Relaxed structures from a DFT study of these cases:
- a 2-atom Pt cluster on bare wurtzite ZnO(10-10)
- a single Pt adatom on bare wurtzite ZnO(10-10)
- a 3-atom Pt cluster on bare wurtzite ZnO(10-10)
- a 4-atom Pt cluster on bare wurtzite ZnO(10-10)
- a 5-atom Pt cluster on bare wurtzite ZnO(10-10)
- a 6-atom Pt cluster on bare wurtzite ZnO(10-10)

They can include metastable forms and reference structures, such as a clean host or a free molecule. Learned potentials proposed many of the starting structures, and made any amorphous part.

A slab (O64Pt6Zn64), relaxed in PBEsol with the first 64 atoms held:
134
Lattice="12.9027 0 0 0 10.3924 0 0 0 27.8" pbc="T T F"
O 1.607 1.972 2
O 4.833 1.972 2
O 8.059 1.972 2
O 11.284 1.972 2
O 1.607 7.168 2
O 4.833 7.168 2
O 8.059 7.168 2
O 11.284 7.168 2
Zn 1.607 0.163 2.344
Zn 4.833 0.163 2.344
Zn 8.059 0.163 2.344
Zn 11.284 0.163 2.344
Zn 1.607 5.359 2.344
Zn 4.833 5.359 2.344
Zn 8.059 5.359 2.344
Zn 11.284 5.359 2.344
Zn 3.22 2.578 2.815
Zn 6.446 2.578 2.815
Zn 9.671 2.578 2.815
Zn 12.897 2.578 2.815
Zn 3.22 7.774 2.815
Zn 6.446 7.774 2.815
Zn 9.671 7.774 2.815
Zn 12.897 7.774 2.815
O 3.22 4.541 2.964
O 6.446 4.541 2.964
O 9.671 4.541 2.964
O 12.897 4.541 2.964
O 3.22 9.737 2.964
O 6.446 9.737 2.964
O 9.671 9.737 2.964
O 12.897 9.737 2.964
O 3.22 1.941 4.765
O 6.446 1.941 4.765
O 9.671 1.941 4.765
O 12.897 1.941 4.765
O 3.22 7.137 4.765
O 6.446 7.137 4.765
O 9.671 7.137 4.765
O 12.897 7.137 4.765
Zn 3.22 5.179 4.878
Zn 6.446 5.179 4.878
Zn 9.671 5.179 4.878
Zn 12.897 5.179 4.878
Zn 3.22 10.376 4.878
Zn 6.446 10.376 4.878
Zn 9.671 10.376 4.878
Zn 12.897 10.376 4.878
Zn 1.607 2.556 5.675
Zn 4.833 2.556 5.675
Zn 8.059 2.556 5.675
Zn 11.284 2.556 5.675
Zn 1.607 7.752 5.675
Zn 4.833 7.752 5.675
Zn 8.059 7.752 5.675
Zn 11.284 7.752 5.675
O 1.607 4.53 5.758
O 4.833 4.53 5.758
O 8.059 4.53 5.758
O 11.284 4.53 5.758
O 1.607 9.726 5.758
O 4.833 9.726 5.758
O 8.059 9.726 5.758
O 11.284 9.726 5.758
O 1.587 1.921 7.52
O 4.88 1.932 7.538
O 8.066 1.95 7.606
O 11.267 1.924 7.551
Zn 1.561 5.181 7.607
Zn 4.899 5.173 7.606
O 4.861 7.145 7.566
O 8.052 7.112 7.574
O 11.272 7.121 7.566
O 1.593 7.153 7.572
Zn 1.576 10.356 7.645
Zn 4.864 10.365 7.629
Zn 8.049 5.122 7.675
Zn 11.261 5.138 7.66
Zn 11.284 10.348 7.66
Zn 8.069 10.367 7.659
Zn 3.223 2.587 8.357
Zn 12.885 2.595 8.438
O 3.23 4.554 8.393
Zn 3.229 7.782 8.406
Zn 6.435 2.575 8.53
Zn 6.464 7.763 8.491
Zn 9.665 7.761 8.473
Zn 12.871 7.759 8.477
O 3.233 9.728 8.523
Zn 9.71 2.545 8.56
O 6.422 4.548 8.641
O 9.66 4.517 8.582
O -0.001 4.563 8.568
O 6.444 9.729 8.608
O 9.672 9.726 8.599
O 12.894 9.716 8.605
O 3.236 1.969 10.168
Zn 3.27 5.134 10.226
O 0.008 1.971 10.26
O 3.258 7.117 10.323
Zn 3.239 0.048 10.369
O 6.412 1.976 10.444
O 12.87 7.041 10.387
O 6.427 7.076 10.42
O 9.671 7.071 10.384
Zn 6.5 0.024 10.517
Zn 12.85 0.042 10.537
O 9.742 1.937 10.476
Zn 12.876 5.038 10.538
Zn 6.37 5.082 10.619
Zn 9.677 5.077 10.554
Zn 9.689 10.373 10.569
Zn 8.095 2.722 11.02
Zn 1.599 7.748 10.987
Zn 4.835 7.88 11.042
Zn 8.068 7.907 10.985
Zn 11.274 7.904 11.006
Zn 1.611 2.529 11.205
O 1.655 9.604 11.234
O 1.735 4.58 11.276
Zn 4.727 2.52 11.389
O 4.657 4.521 11.437
O 8.021 4.542 11.376
O 11.283 4.481 11.354
O 4.835 9.721 11.383
O 8.057 9.715 11.352
O 11.299 9.709 11.407
Zn 11.415 2.595 11.476
Pt 1.785 0.573 12.791
Pt 3.027 3.876 12.829
Pt 4.352 0.604 12.956
Pt 12.36 1.313 13.388
Pt 1.513 2.51 14.269
Pt 4.028 2.449 14.587

A slab (O64Pt6Zn64), relaxed in rev-vdW-DF2 with the first 64 atoms held:
134
Lattice="12.9027 0 0 0 10.3924 0 0 0 27.8" pbc="T T F"
O 1.607 1.972 2
O 4.833 1.972 2
O 8.059 1.972 2
O 11.284 1.972 2
O 1.607 7.168 2
O 4.833 7.168 2
O 8.059 7.168 2
O 11.284 7.168 2
Zn 1.607 0.163 2.344
Zn 4.833 0.163 2.344
Zn 8.059 0.163 2.344
Zn 11.284 0.163 2.344
Zn 1.607 5.359 2.344
Zn 4.833 5.359 2.344
Zn 8.059 5.359 2.344
Zn 11.284 5.359 2.344
Zn 3.22 2.578 2.815
Zn 6.446 2.578 2.815
Zn 9.671 2.578 2.815
Zn 12.897 2.578 2.815
Zn 3.22 7.774 2.815
Zn 6.446 7.774 2.815
Zn 9.671 7.774 2.815
Zn 12.897 7.774 2.815
O 3.22 4.541 2.964
O 6.446 4.541 2.964
O 9.671 4.541 2.964
O 12.897 4.541 2.964
O 3.22 9.737 2.964
O 6.446 9.737 2.964
O 9.671 9.737 2.964
O 12.897 9.737 2.964
O 3.22 1.941 4.765
O 6.446 1.941 4.765
O 9.671 1.941 4.765
O 12.897 1.941 4.765
O 3.22 7.137 4.765
O 6.446 7.137 4.765
O 9.671 7.137 4.765
O 12.897 7.137 4.765
Zn 3.22 5.179 4.878
Zn 6.446 5.179 4.878
Zn 9.671 5.179 4.878
Zn 12.897 5.179 4.878
Zn 3.22 10.376 4.878
Zn 6.446 10.376 4.878
Zn 9.671 10.376 4.878
Zn 12.897 10.376 4.878
Zn 1.607 2.556 5.675
Zn 4.833 2.556 5.675
Zn 8.059 2.556 5.675
Zn 11.284 2.556 5.675
Zn 1.607 7.752 5.675
Zn 4.833 7.752 5.675
Zn 8.059 7.752 5.675
Zn 11.284 7.752 5.675
O 1.607 4.53 5.758
O 4.833 4.53 5.758
O 8.059 4.53 5.758
O 11.284 4.53 5.758
O 1.607 9.726 5.758
O 4.833 9.726 5.758
O 8.059 9.726 5.758
O 11.284 9.726 5.758
O 1.586 1.926 7.545
O 4.878 1.934 7.561
O 11.269 1.927 7.576
O 8.066 1.953 7.629
Zn 1.561 5.169 7.63
Zn 4.9 5.163 7.629
O 4.86 7.146 7.587
O 8.052 7.114 7.596
O 11.271 7.123 7.589
O 1.593 7.152 7.591
Zn 8.05 5.114 7.699
Zn 11.26 5.13 7.683
Zn 1.576 10.349 7.665
Zn 11.281 10.34 7.683
Zn 4.865 10.356 7.652
Zn 8.07 10.359 7.684
Zn 3.223 2.569 8.425
Zn 12.886 2.58 8.506
O 3.23 4.551 8.451
Zn 12.873 7.746 8.532
Zn 3.228 7.77 8.462
Zn 6.462 7.75 8.549
Zn 9.664 7.75 8.532
Zn 9.71 2.534 8.619
Zn 6.435 2.564 8.587
O 9.661 4.519 8.642
O 12.901 4.562 8.624
O 3.232 9.728 8.575
O 6.423 4.55 8.698
O 6.444 9.73 8.665
O 9.671 9.728 8.659
O 12.894 9.716 8.655
O 3.238 1.967 10.261
Zn 3.267 5.124 10.297
Zn 3.238 0.033 10.437
O 0.006 1.97 10.353
O 3.255 7.119 10.396
O 6.412 1.975 10.517
O 12.877 7.047 10.46
O 6.425 7.078 10.495
O 9.669 7.074 10.459
Zn 6.495 0.01 10.592
Zn 12.852 0.026 10.597
O 9.744 1.938 10.553
Zn 12.873 5.034 10.61
Zn 9.677 5.07 10.632
Zn 9.691 10.363 10.65
Zn 6.377 5.074 10.693
Zn 1.602 7.738 11.134
Zn 8.066 7.887 11.135
Zn 8.094 2.7 11.169
Zn 4.83 7.855 11.186
Zn 11.276 7.879 11.151
Zn 1.612 2.53 11.325
O 1.735 4.586 11.384
O 1.657 9.615 11.355
Zn 4.733 2.518 11.507
O 4.656 4.529 11.538
O 8.021 4.539 11.498
O 11.285 4.49 11.472
O 4.823 9.718 11.491
O 8.054 9.716 11.472
O 11.306 9.704 11.514
Zn 11.411 2.589 11.606
Pt 1.782 0.58 12.946
Pt 3.03 3.9 12.973
Pt 4.378 0.604 13.103
Pt 12.34 1.325 13.563
Pt 1.52 2.531 14.446
Pt 4.066 2.476 14.746
